Relaxed structures from a DFT study of these cases, among others:
- an antiparallel bilayer of boron phosphide on WS2 in AbA Ba stacking; sites lettered from the bottom, anions in capitals, strained to a common lattice
- an antiparallel bilayer of boron phosphide on WS2 in AbA Cb stacking; sites lettered from the bottom, anions in capitals, strained to a common lattice
- an antiparallel bilayer of boron phosphide on WS2 midway between AbA Ba and AbA Cb stacking; sites lettered from the bottom, anions in capitals, strained to a common lattice
- an antiparallel bilayer of boron phosphide on WS2 in AbA Ac stacking; sites lettered from the bottom, anions in capitals, strained to a common lattice
- an antiparallel bilayer of boron phosphide on WS2 sliding from AbA Ba to AbA Cb stacking; sites lettered from the bottom, anions in capitals, strained to a common lattice
- an antiparallel bilayer of boron phosphide on WS2 with its upper layer shifted 1/6 of the cell's long diagonal from AbA Ac stacking; sites lettered from the bottom, anions in capitals, strained to a common lattice
- an antiparallel bilayer of boron phosphide on WS2 with its upper layer shifted 5/12 of the cell's long diagonal from AbA Ac stacking; sites lettered from the bottom, anions in capitals, strained to a common lattice
- an antiparallel bilayer of boron phosphide on WS2 with its upper layer shifted 7/12 of the cell's long diagonal from AbA Ac stacking; sites lettered from the bottom, anions in capitals, strained to a common lattice

They can include metastable forms, forms that only their symmetry keeps from distorting, and reference structures, such as a clean host or a free molecule. Many lattices were held, and may come from another functional.

A free-standing sheet (1 B, 1 P, 2 S and 1 W atoms), relaxed in r2SCAN+rVV10:
5
Lattice="2.7591 -1.593 0 2.7591 1.593 0 0 0 21" pbc="T T F"
S 0 0 7.061
W 1.839 0 8.622
S 0 0 10.182
P 0 0 13.959
B 3.679 0 13.957

A free-standing sheet (1 B, 1 P, 2 S and 1 W atoms), relaxed in r2SCAN+rVV10 with the layers' lateral shift held:
5
Lattice="2.7591 -1.593 0 2.7591 1.593 0 0 0 21" pbc="T T F"
S 0.001 0 7.12
W 1.84 0 8.68
S 5.517 0 10.241
P 0.92 0 13.899
B 4.598 0 13.899

A free-standing sheet (1 B, 1 P, 2 S and 1 W atoms), relaxed in r2SCAN+rVV10:
5
Lattice="2.7591 -1.593 0 2.7591 1.593 0 0 0 21" pbc="T T F"
S 0 0 7.168
W 1.839 0 8.728
S 0 0 10.289
B 0 0 13.848
P 1.839 0 13.847

A free-standing sheet (1 B, 1 P, 2 S and 1 W atoms), relaxed in r2SCAN+rVV10 with the layers' lateral shift held:
5
Lattice="2.7591 -1.593 0 2.7591 1.593 0 0 0 21" pbc="T T F"
S 0 0 7.17
W 1.839 0 8.731
S 0 0 10.292
B 0.46 0 13.852
P 2.299 0 13.851

A free-standing sheet (1 B, 1 P, 2 S and 1 W atoms), relaxed in r2SCAN+rVV10 with the layers' lateral shift held:
5
Lattice="2.7591 -1.593 0 2.7591 1.593 0 0 0 21" pbc="T T F"
S 0.001 0 7.194
W 1.839 0 8.754
S 0 0 10.315
B 0.92 0 13.841
P 2.759 0 13.838

A free-standing sheet (1 B, 1 P, 2 S and 1 W atoms), relaxed in r2SCAN+rVV10 with the layers' lateral shift held:
5
Lattice="2.7591 -1.593 0 2.7591 1.593 0 0 0 21" pbc="T T F"
S 0.001 0 7.235
W 1.839 0 8.796
S 5.517 0 10.356
B 1.379 0 13.799
P 3.219 0 13.792

A free-standing sheet (1 B, 1 P, 2 S and 1 W atoms), relaxed in r2SCAN+rVV10:
5
Lattice="2.7591 -1.593 0 2.7591 1.593 0 0 0 21" pbc="T T F"
S 0 0 7.266
W 1.839 0 8.827
S 0 0 10.388
B 1.839 0 13.778
P 3.679 0 13.769

A free-standing sheet (1 B, 1 P, 2 S and 1 W atoms), relaxed in r2SCAN+rVV10 with the layers' lateral shift held:
5
Lattice="2.7591 -1.593 0 2.7591 1.593 0 0 0 21" pbc="T T F"
S 5.517 0 7.14
W 1.839 0 8.7
S 0.002 0 10.261
B 2.76 0 13.869
P 4.598 0 13.868

A free-standing sheet (1 B, 1 P, 2 S and 1 W atoms), relaxed in rev-vdW-DF2:
5
Lattice="2.7629 -1.5951 0 2.7629 1.5951 0 0 0 21" pbc="T T F"
S 0 0 7.09
W 1.842 0 8.661
S 0 0 10.234
P 0 0 13.908
B 3.684 0 13.91

A free-standing sheet (1 B, 1 P, 2 S and 1 W atoms), relaxed in rev-vdW-DF2 with the layers' lateral shift held:
5
Lattice="2.7629 -1.5951 0 2.7629 1.5951 0 0 0 21" pbc="T T F"
S 0.001 0 7.146
W 1.842 0 8.718
S 5.525 0 10.29
P 0.922 0 13.853
B 4.604 0 13.854

A free-standing sheet (1 B, 1 P, 2 S and 1 W atoms), relaxed in rev-vdW-DF2:
5
Lattice="2.7629 -1.5951 0 2.7629 1.5951 0 0 0 21" pbc="T T F"
S 0 0 7.192
W 1.842 0 8.763
S 0 0 10.336
B 0 0 13.805
P 1.842 0 13.807

A free-standing sheet (1 B, 1 P, 2 S and 1 W atoms), relaxed in rev-vdW-DF2 with the layers' lateral shift held:
5
Lattice="2.7629 -1.5951 0 2.7629 1.5951 0 0 0 21" pbc="T T F"
S 0 0 7.195
W 1.842 0 8.766
S 0 0 10.339
B 0.461 0 13.809
P 2.302 0 13.809

A free-standing sheet (1 B, 1 P, 2 S and 1 W atoms), relaxed in rev-vdW-DF2 with the layers' lateral shift held:
5
Lattice="2.7629 -1.5951 0 2.7629 1.5951 0 0 0 21" pbc="T T F"
S 0.001 0 7.219
W 1.842 0 8.791
S 0 0 10.364
B 0.921 0 13.798
P 2.763 0 13.793

A free-standing sheet (1 B, 1 P, 2 S and 1 W atoms), relaxed in rev-vdW-DF2 with the layers' lateral shift held:
5
Lattice="2.7629 -1.5951 0 2.7629 1.5951 0 0 0 21" pbc="T T F"
S 0.001 0 7.262
W 1.842 0 8.833
S 5.525 0 10.406
P 3.223 0 13.744
B 1.381 0 13.756

A free-standing sheet (1 B, 1 P, 2 S and 1 W atoms), relaxed in rev-vdW-DF2:
5
Lattice="2.7629 -1.5951 0 2.7629 1.5951 0 0 0 21" pbc="T T F"
S 0 0 7.296
W 1.842 0 8.867
S 0 0 10.44
B 1.842 0 13.731
P 3.684 0 13.715

A free-standing sheet (1 B, 1 P, 2 S and 1 W atoms), relaxed in rev-vdW-DF2 with the layers' lateral shift held:
5
Lattice="2.7629 -1.5951 0 2.7629 1.5951 0 0 0 21" pbc="T T F"
S 5.524 0 7.167
W 1.842 0 8.738
S 0.002 0 10.311
B 2.764 0 13.825
P 4.604 0 13.819

A free-standing sheet (1 B, 1 P, 2 S and 1 W atoms), relaxed in optB86b-vdW:
5
Lattice="2.7627 -1.5951 0 2.7627 1.5951 0 0 0 21" pbc="T T F"
S 0 0 7.088
W 1.842 0 8.66
S 0 0 10.232
P 0 0 13.911
B 3.684 0 13.911

A free-standing sheet (1 B, 1 P, 2 S and 1 W atoms), relaxed in optB86b-vdW with the layers' lateral shift held:
5
Lattice="2.7627 -1.5951 0 2.7627 1.5951 0 0 0 21" pbc="T T F"
S 0.001 0 7.145
W 1.842 0 8.716
S 5.524 0 10.289
P 0.922 0 13.855
B 4.604 0 13.856

A free-standing sheet (1 B, 1 P, 2 S and 1 W atoms), relaxed in optB86b-vdW:
5
Lattice="2.7627 -1.5951 0 2.7627 1.5951 0 0 0 21" pbc="T T F"
S 0 0 7.19
W 1.842 0 8.761
S 0 0 10.334
B 0 0 13.808
P 1.842 0 13.809

A free-standing sheet (1 B, 1 P, 2 S and 1 W atoms), relaxed in optB86b-vdW with the layers' lateral shift held:
5
Lattice="2.7627 -1.5951 0 2.7627 1.5951 0 0 0 21" pbc="T T F"
S 0 0 7.193
W 1.842 0 8.764
S 0 0 10.337
B 0.461 0 13.812
P 2.302 0 13.812

A free-standing sheet (1 B, 1 P, 2 S and 1 W atoms), relaxed in optB86b-vdW with the layers' lateral shift held:
5
Lattice="2.7627 -1.5951 0 2.7627 1.5951 0 0 0 21" pbc="T T F"
S 0.001 0 7.217
W 1.842 0 8.789
S 0 0 10.362
B 0.921 0 13.801
P 2.763 0 13.796

A free-standing sheet (1 B, 1 P, 2 S and 1 W atoms), relaxed in optB86b-vdW with the layers' lateral shift held:
5
Lattice="2.7627 -1.5951 0 2.7627 1.5951 0 0 0 21" pbc="T T F"
S 0.001 0 7.26
W 1.842 0 8.831
S 5.525 0 10.404
P 3.223 0 13.747
B 1.381 0 13.759

A free-standing sheet (1 B, 1 P, 2 S and 1 W atoms), relaxed in optB86b-vdW:
5
Lattice="2.7627 -1.5951 0 2.7627 1.5951 0 0 0 21" pbc="T T F"
S 0 0 7.293
W 1.842 0 8.865
S 0 0 10.438
B 1.842 0 13.735
P 3.684 0 13.719

A free-standing sheet (1 B, 1 P, 2 S and 1 W atoms), relaxed in optB86b-vdW with the layers' lateral shift held:
5
Lattice="2.7627 -1.5951 0 2.7627 1.5951 0 0 0 21" pbc="T T F"
S 5.524 0 7.165
W 1.842 0 8.736
S 0.002 0 10.309
B 2.763 0 13.828
P 4.604 0 13.823

A free-standing sheet (1 B, 1 P, 2 S and 1 W atoms), relaxed in LDA:
5
Lattice="2.7336 -1.5782 0 2.7336 1.5782 0 0 0 21" pbc="T T F"
S 0 0 7.119
W 1.822 0 8.674
S 0 0 10.23
P 0 0 13.869
B 3.645 0 13.878

A free-standing sheet (1 B, 1 P, 2 S and 1 W atoms), relaxed in LDA with the layers' lateral shift held:
5
Lattice="2.7336 -1.5782 0 2.7336 1.5782 0 0 0 21" pbc="T T F"
S 0.001 0 7.181
W 1.823 0 8.737
S 5.466 0 10.293
P 0.912 0 13.805
B 4.555 0 13.811

A free-standing sheet (1 B, 1 P, 2 S and 1 W atoms), relaxed in LDA:
5
Lattice="2.7336 -1.5782 0 2.7336 1.5782 0 0 0 21" pbc="T T F"
S 0 0 7.235
W 1.822 0 8.79
S 0 0 10.347
B 0 0 13.749
P 1.822 0 13.749

A free-standing sheet (1 B, 1 P, 2 S and 1 W atoms), relaxed in LDA with the layers' lateral shift held:
5
Lattice="2.7336 -1.5782 0 2.7336 1.5782 0 0 0 21" pbc="T T F"
S 0 0 7.236
W 1.822 0 8.791
S 0 0 10.348
B 0.456 0 13.756
P 2.278 0 13.754

A free-standing sheet (1 B, 1 P, 2 S and 1 W atoms), relaxed in LDA with the layers' lateral shift held:
5
Lattice="2.7336 -1.5782 0 2.7336 1.5782 0 0 0 21" pbc="T T F"
S 0 0 7.263
W 1.822 0 8.818
S 0 0 10.375
B 0.911 0 13.742
P 2.733 0 13.734

A free-standing sheet (1 B, 1 P, 2 S and 1 W atoms), relaxed in LDA with the layers' lateral shift held:
5
Lattice="2.7336 -1.5782 0 2.7336 1.5782 0 0 0 21" pbc="T T F"
S 0.001 0 7.311
W 1.822 0 8.867
S 5.466 0 10.424
B 1.367 0 13.69
P 3.189 0 13.673

A free-standing sheet (1 B, 1 P, 2 S and 1 W atoms), relaxed in LDA:
5
Lattice="2.7336 -1.5782 0 2.7336 1.5782 0 0 0 21" pbc="T T F"
S 0 0 7.346
W 1.822 0 8.901
S 0 0 10.459
P 3.645 0 13.642
B 1.822 0 13.664

A free-standing sheet (1 B, 1 P, 2 S and 1 W atoms), relaxed in LDA with the layers' lateral shift held:
5
Lattice="2.7336 -1.5782 0 2.7336 1.5782 0 0 0 21" pbc="T T F"
S 5.466 0 7.205
W 1.822 0 8.761
S 0.001 0 10.317
B 2.734 0 13.778
P 4.555 0 13.766

A free-standing sheet (1 B, 1 P, 2 S and 1 W atoms), relaxed in r2SCAN+rVV10 with the layers' lateral shift held:
5
Lattice="2.7591 -1.593 0 2.7591 1.593 0 0 0 21" pbc="T T F"
S 2.759 1.592 7.159
W 1.839 0 8.72
S 2.759 -1.592 10.281
B 0.92 0.399 13.849
P 2.759 0.398 13.847
